Relaxed crystal structures

Li3Pb (Fm-3m), relaxed in PBE:
{"group": "Fm-3m", "cell": {"a": 6.698}, "sites": [["Li", "4a", 0, 0, 0], ["Li", "8c", 0.25, 0.25, 0.25], ["Pb", "4b", 0.5, 0.5, 0.5]]}

NaLi2Sb (Fm-3m), relaxed in PBE:
{"group": "Fm-3m", "cell": {"a": 6.838}, "sites": [["Na", "4a", 0, 0, 0], ["Li", "8c", 0.25, 0.25, 0.25], ["Sb", "4b", 0.5, 0.5, 0.5]]}

Ca2AuSb (Fm-3m), relaxed in PBE:
{"group": "Fm-3m", "cell": {"a": 7.526}, "sites": [["Au", "4a", 0, 0, 0], ["Ca", "8c", 0.25, 0.25, 0.25], ["Sb", "4b", 0.5, 0.5, 0.5]]}

YAu2In (Fm-3m), relaxed in PBE:
{"group": "Fm-3m", "cell": {"a": 7.007}, "sites": [["Y", "4a", 0, 0, 0], ["Au", "8c", 0.25, 0.25, 0.25], ["In", "4b", 0.5, 0.5, 0.5]]}

Ca2AuAs (Fm-3m), relaxed in PBE:
{"group": "Fm-3m", "cell": {"a": 7.271}, "sites": [["Au", "4a", 0, 0, 0], ["Ca", "8c", 0.25, 0.25, 0.25], ["As", "4b", 0.5, 0.5, 0.5]]}

Sr2AuAs (Fm-3m), relaxed in PBE:
{"group": "Fm-3m", "cell": {"a": 7.654}, "sites": [["Au", "4a", 0, 0, 0], ["Sr", "8c", 0.25, 0.25, 0.25], ["As", "4b", 0.5, 0.5, 0.5]]}

Ba2AuAs (Fm-3m), relaxed in PBE:
{"group": "Fm-3m", "cell": {"a": 8.014}, "sites": [["Au", "4a", 0, 0, 0], ["Ba", "8c", 0.25, 0.25, 0.25], ["As", "4b", 0.5, 0.5, 0.5]]}

LaAu2In (Fm-3m), relaxed in PBE:
{"group": "Fm-3m", "cell": {"a": 7.25}, "sites": [["La", "4a", 0, 0, 0], ["Au", "8c", 0.25, 0.25, 0.25], ["In", "4b", 0.5, 0.5, 0.5]]}

Eu2AuAs (Fm-3m), relaxed in PBE:
{"group": "Fm-3m", "cell": {"a": 7.451}, "sites": [["Au", "4a", 0, 0, 0], ["Eu", "8c", 0.25, 0.25, 0.25], ["As", "4b", 0.5, 0.5, 0.5]]}

Li2CaSn (Fm-3m), relaxed in PBE:
{"group": "Fm-3m", "cell": {"a": 6.943}, "sites": [["Ca", "4a", 0, 0, 0], ["Li", "8c", 0.25, 0.25, 0.25], ["Sn", "4b", 0.5, 0.5, 0.5]]}
